Relaxed surfaces of ZrVC2 (P63/mmc)

Miller indices refer to the conventional cell with roughly a = 3.1 Å, c = 10.3 Å. A slab's termination, or an adsorbate's site, needn't be the most stable one. Unless it was free, the lattice is the bulk crystal's, which may come from another functional.

A (10-12) slab (20 C, 10 V and 10 Zr atoms, net moment 2 μB), relaxed in r2SCAN with the first 12 atoms held:
40
Lattice="3.1599 0 0 0 11.4547 0 0 0 26.4658" pbc="T T F"
V 1.58 4.45 11.23
C 0 11.142 11.754
C 1.58 2.615 12.308
V 0 9.306 12.832
C 1.58 7.906 13.109
Zr 1.58 0.497 13.233
Zr 0 6.224 13.233
C 1.58 4.543 13.356
V 0 3.143 13.634
C 1.58 9.834 14.158
C 0 1.307 14.712
V 1.58 7.998 15.236
C 1.58 5.543 7.939
C 1.58 10.324 8.151
V 0 0.231 8.262
C 1.58 6.93 8.305
Zr 1.58 3.318 8.441
Zr 0 8.765 8.403
V 0 5.736 9.056
C 1.58 1.09 9.306
C 0 3.831 9.839
V 1.58 10.597 10.375
C 0 9.185 10.642
Zr 0 1.795 10.818
Zr 1.58 7.568 10.887
C 0 5.891 11.024
C 0 6.557 15.441
Zr 1.58 4.88 15.579
Zr 0 10.654 15.648
C 0 3.264 15.824
V 1.58 1.852 16.091
C 0 8.618 16.627
C 1.58 11.359 17.16
V 0 6.713 17.41
Zr 1.58 9.131 18.024
Zr 0 3.683 18.062
V 0 0.763 18.203
C 1.58 5.519 18.161
C 1.58 2.125 18.315
C 1.58 6.906 18.527

A (10-11) slab (32 C, 16 V and 16 Zr atoms, net moment 4.6 μB), relaxed in r2SCAN with the first 26 atoms held:
64
Lattice="6.3198 0 0 1.58 10.428 0 0 0 25.5627" pbc="T T F"
C 1.58 0.172 10.953
C 4.74 0.172 10.953
C 3.16 5.266 11.393
C 6.32 5.266 11.393
C 1.58 2.289 11.529
C 4.74 2.289 11.529
Zr 1.58 8.992 11.461
Zr 4.74 8.992 11.461
C 3.16 7.384 11.969
C 6.32 7.384 11.969
V 1.58 6.085 12.561
V 4.74 6.085 12.561
Zr 3.16 3.419 12.781
Zr 6.32 3.419 12.781
V 1.58 0.752 13.001
V 4.74 0.752 13.001
C 1.58 9.882 13.594
C 4.74 9.882 13.594
C 1.58 4.548 14.034
C 4.74 4.548 14.034
Zr 3.16 8.274 14.102
Zr 6.32 8.274 14.102
C 3.16 1.571 14.17
C 6.32 1.571 14.17
C 1.58 6.665 14.61
C 4.74 6.665 14.61
Zr 6.324 5.383 7.667
V 1.373 2.127 7.989
V 4.948 2.13 7.985
C 6.323 0.703 8.14
C 3.159 1.116 8.4
C 6.322 3.448 8.66
C 3.161 2.634 8.806
Zr 3.161 9.733 8.848
C 1.534 6.367 8.868
C 4.781 6.355 8.857
Zr 6.318 9.75 8.858
C 4.744 7.858 9.118
C 1.576 7.872 9.176
V 3.164 6.837 10.022
Zr 1.6 4.23 10.119
Zr 4.721 4.235 10.117
V 6.317 6.879 10.104
V 6.323 1.513 10.312
V 3.159 1.441 10.476
V 6.32 5.396 15.086
V 3.157 5.324 15.251
Zr 1.56 2.607 15.444
Zr 4.758 2.602 15.446
V 6.316 0 15.54
V 4.742 10.386 15.458
C 3.164 9.393 16.387
C 6.316 9.407 16.444
C 1.626 0.471 16.695
C 4.699 0.482 16.706
Zr 1.579 7.533 16.715
Zr 4.742 7.515 16.705
C 6.318 4.203 16.756
C 3.158 3.389 16.903
C 6.321 5.721 17.163
C 3.156 6.134 17.422
V 1.787 4.71 17.573
V 4.532 4.707 17.577
Zr 3.155 1.454 17.896

A (10-13) slab (40 C, 20 V and 20 Zr atoms, net moment 5.4 μB), relaxed in r2SCAN with the first 30 atoms held:
80
Lattice="6.3198 0 0 1.58 12.9867 0 0 0 25.602" pbc="T T F"
Zr 3.16 0.438 11.224
Zr 6.32 0.438 11.224
C 1.58 11.173 11.741
C 4.74 11.173 11.741
V 1.58 2.964 12.107
V 4.74 2.964 12.107
C 3.16 4.391 12.094
C 6.32 4.391 12.094
Zr 1.58 6.067 12.284
Zr 4.74 6.067 12.284
C 3.16 7.743 12.474
C 6.32 7.743 12.474
V 1.58 9.169 12.461
V 4.74 9.169 12.461
C 1.58 0.961 12.827
C 4.74 0.961 12.827
Zr 3.16 11.695 13.344
Zr 6.32 11.695 13.344
C 3.16 9.443 13.861
C 6.32 9.443 13.861
V 3.16 1.234 14.228
V 6.32 1.234 14.228
C 1.58 2.661 14.215
C 4.74 2.661 14.215
Zr 3.16 4.337 14.404
Zr 6.32 4.337 14.404
C 1.58 6.013 14.594
C 4.74 6.013 14.594
V 3.16 7.439 14.581
V 6.32 7.439 14.581
C 6.321 1.314 7.67
C 3.161 7.705 7.79
C 6.324 7.71 7.789
V 1.579 6.54 7.937
V 4.745 6.524 7.94
Zr 4.742 9.514 8.031
Zr 1.58 9.579 8.053
C 3.186 11.113 8.066
C 6.296 11.115 8.068
V 4.739 12.375 8.414
V 1.581 12.614 8.356
C 1.58 4.738 8.906
C 4.741 4.731 8.913
Zr 1.523 2.217 9.021
Zr 4.799 2.216 9.02
C 3.152 12.946 9.655
C 6.329 12.946 9.653
C 1.581 5.953 9.878
C 4.739 5.952 9.879
V 3.159 4.585 10.102
V 6.322 4.621 10.115
Zr 3.155 7.819 10.191
Zr 6.326 7.818 10.195
C 1.581 9.449 10.292
C 4.741 9.403 10.274
V 3.203 10.887 10.333
V 6.281 10.886 10.333
C 3.16 2.621 10.6
C 6.32 2.604 10.575
C 1.58 12.174 14.907
C 4.743 12.425 15.197
Zr 1.591 9.931 15.419
Zr 4.72 9.997 15.517
C 1.536 7.781 16.098
C 4.785 7.825 16.136
C 3.18 0.61 16.195
V 3.002 12.358 16.337
V 6.487 12.372 16.342
Zr 1.55 2.527 16.49
Zr 4.761 2.527 16.489
V 1.443 5.702 16.546
V 4.873 5.729 16.547
C 6.312 0.928 16.638
C 6.317 4.297 16.695
C 3.16 4.424 16.921
C 6.365 10.526 16.974
C 3.11 10.607 16.985
Zr 3.129 7.977 17.516
C 3.159 5.685 17.567
Zr 6.369 8.394 17.561
